Relaxed structures: R-3m RbLaSe2(10-14) on P4/nmm LaOF(001)

2 cells of RbLaSe2(10-14) on 5 of LaOF(001), with [1-210] along [120]; the film is strained by +2.1% and −3.5% in the plane and +0.6% along its normal. The learned potential PET-MAD placed the film on the substrate, for up to three pairs of terminations. DFT then relaxed up to 6 Å on each side of the interface, with the rest of the substrate held and the rest of the film rigid, and the same atoms of each slab alone.

The interface (40 F, 52 La, 40 O, 12 Rb and 24 Se atoms), relaxed in r2SCAN+rVV10:
168
Lattice="4.0587 8.1174 0 -8.1174 4.0587 0 0 0 56" pbc="T T F"
F -8.092 4.056 7.415
F -4.033 4.056 7.415
F 0.025 4.056 7.415
F -4.033 8.115 7.415
F 0.025 8.115 7.415
La -0.001 2.022 8.771
La -4.06 6.081 8.771
La -0.001 6.081 8.771
La -4.06 10.14 8.771
La -0.001 10.14 8.771
O -2.03 2.029 9.925
O -6.089 6.087 9.925
O -2.03 6.087 9.925
O 2.029 6.087 9.925
O -2.03 10.146 9.925
O -0.001 0.001 10.166
O -4.059 4.059 10.166
O -0.001 4.06 10.166
O -4.059 8.118 10.166
O -0.001 8.118 10.166
La -6.094 4.058 11.305
La -2.035 4.058 11.305
La 2.024 4.058 11.305
La -2.035 8.117 11.305
La 2.024 8.117 11.305
F 0 0 12.966
F -2.029 2.029 12.966
F -4.059 4.059 12.966
F 0 4.059 12.966
F -6.088 6.088 12.966
F -2.029 6.088 12.966
F 2.029 6.088 12.966
F -4.059 8.117 12.966
F 0 8.117 12.966
F -2.029 10.147 12.966
La -4.059 2.029 14.61
La 0 2.029 14.61
La -4.059 6.088 14.61
La 0 6.088 14.61
La -4.059 10.147 14.61
O 0 0 15.864
O -2.029 2.029 15.864
O -4.059 4.059 15.864
O 0 4.059 15.864
O -6.088 6.088 15.864
O -2.029 6.088 15.864
O 2.029 6.088 15.864
O -4.059 8.117 15.864
O 0 8.117 15.864
O -2.029 10.147 15.864
La -6.088 4.059 17.119
La -2.029 4.059 17.119
La 2.029 4.059 17.119
La -2.029 8.117 17.119
La 2.029 8.117 17.119
F 0 0 18.763
F -2.029 2.029 18.763
F -4.059 4.059 18.763
F 0 4.059 18.763
F -6.088 6.088 18.763
F -2.029 6.088 18.763
F 2.029 6.088 18.763
F -4.059 8.117 18.763
F 0 8.117 18.763
F -2.029 10.147 18.763
La -4.059 2.029 20.407
La 0 2.029 20.407
La -4.059 6.088 20.407
La 0 6.088 20.407
La -4.059 10.147 20.407
O 0 0 21.661
O -2.029 2.029 21.661
O -4.059 4.059 21.661
O 0 4.059 21.661
O -6.088 6.088 21.661
O -2.029 6.088 21.661
O 2.029 6.088 21.661
O -4.059 8.117 21.661
O 0 8.117 21.661
O -2.029 10.147 21.661
La -6.088 4.059 22.916
La -2.029 4.059 22.916
La 2.029 4.059 22.916
La -2.029 8.117 22.916
La 2.029 8.117 22.916
F 0 0 24.56
F -2.029 2.029 24.56
F -4.059 4.059 24.56
F 0 4.059 24.56
F -6.088 6.088 24.56
F -2.029 6.088 24.56
F 2.029 6.088 24.56
F -4.059 8.117 24.56
F 0 8.117 24.56
F -2.029 10.147 24.56
La -4.033 2.049 26.155
La -0.005 2.021 26.205
La 0 6.076 26.197
La -4.072 10.102 26.238
La -4.076 6.114 26.257
O -1.983 10.119 27.346
O -6.136 6.081 27.388
O 2.015 6.053 27.431
O 0.032 8.15 27.37
O -2.018 2.041 27.473
O -4.07 4.071 27.507
O -0.008 4.072 27.473
O -2.031 6.107 27.501
O -4.057 12.141 27.523
O -4.074 8.1 27.615
La -6.091 3.992 28.696
La -2.026 4.069 28.69
La 1.987 8.057 28.662
La -1.913 8.189 28.709
La 1.962 3.971 28.796
F 0.005 6.861 29.747
F -2.867 10.115 29.909
F -0.27 2.899 30.028
F -5.382 5.943 29.98
F 2.348 6.052 30.284
Se -3.688 1.846 30.869
Se -2.045 5.718 31.745
La 0.828 6.774 31.989
La -1.16 2.862 32.239
Rb -3.361 9.043 32.266
Rb -5.229 4.858 32.395
Se 3.587 8.124 32.473
Se 1.588 3.952 32.572
Se 0.676 7.001 35.098
Se -1.369 2.926 35.253
Rb -2.591 6.102 35.361
La 1.452 4.079 35.506
La 3.475 8.115 35.46
Rb -0.571 10.137 35.51
Se -5.883 5.192 35.716
Se -3.843 9.259 35.694
Se 1.469 4.059 38.503
Se 3.498 8.117 38.503
Rb -1.816 3.165 38.715
La -5.873 5.196 38.714
Rb 0.213 7.224 38.715
La -3.843 9.254 38.714
Se -3.071 6.332 38.928
Se -1.042 10.391 38.928
Se -5.853 5.183 41.746
Se -3.824 9.241 41.746
Rb 1.009 4.289 41.958
La -3.048 6.32 41.958
Rb 3.038 8.348 41.958
La -1.019 10.379 41.958
Se -2.275 3.398 42.172
Se -0.246 7.457 42.172
Se -3.057 6.319 44.989
Se -1.028 10.378 44.989
La -2.306 3.41 45.205
Rb -6.314 5.416 45.196
La -0.277 7.468 45.205
Rb -4.284 9.475 45.196
Se 0.535 4.528 45.315
Se 2.564 8.587 45.315
Se -2.206 3.358 48.188
La 0.645 4.469 48.213
Se -0.177 7.417 48.188
La 2.674 8.528 48.213
Rb -3.5 6.547 48.538
Rb -1.471 10.606 48.538
Se -6.842 5.681 48.608
Se -4.813 9.739 48.608

The strained slab of R-3m RbLaSe2(10-14) alone (12 La, 12 Rb and 24 Se atoms), relaxed in r2SCAN+rVV10:
48
Lattice="4.0587 8.1174 0 -8.1174 4.0587 0 0 0 30.24" pbc="T T F"
Rb -5.426 4.97 6.887
Se -2.088 5.836 6.855
Rb -3.397 9.029 6.877
Se -0.059 9.895 6.856
La -1.44 2.976 7.21
Se 1.398 4.093 7.241
La 0.588 7.035 7.211
Se 3.427 8.152 7.241
Se -1.326 2.916 10.118
Se 0.703 6.976 10.119
La 1.507 4.037 10.248
La 3.537 8.095 10.247
Rb -2.597 6.088 10.266
Rb -0.567 10.149 10.267
Se -5.862 5.185 10.455
Se -3.832 9.243 10.455
Se 1.477 4.048 13.282
Se 3.507 8.107 13.282
Rb -1.807 3.155 13.495
La -5.864 5.185 13.494
Rb 0.222 7.213 13.495
La -3.835 9.244 13.494
Se -3.062 6.322 13.708
Se -1.033 10.38 13.708
Se -5.844 5.172 16.526
Se -3.815 9.231 16.526
Rb 1.017 4.279 16.738
La -3.039 6.309 16.737
Rb 3.047 8.337 16.738
La -1.01 10.368 16.737
Se -2.267 3.387 16.951
Se -0.237 7.446 16.951
Se -3.048 6.308 19.768
Se -1.019 10.367 19.768
La -2.298 3.399 19.985
Rb -6.305 5.405 19.975
La -0.268 7.458 19.985
Rb -4.276 9.464 19.975
Se 0.543 4.517 20.095
Se 2.573 8.576 20.095
Se -2.197 3.348 22.968
La 0.654 4.459 22.992
Se -0.168 7.407 22.968
La 2.683 8.518 22.992
Rb -3.491 6.537 23.318
Rb -1.462 10.596 23.318
Se -6.834 5.67 23.388
Se -4.804 9.729 23.388
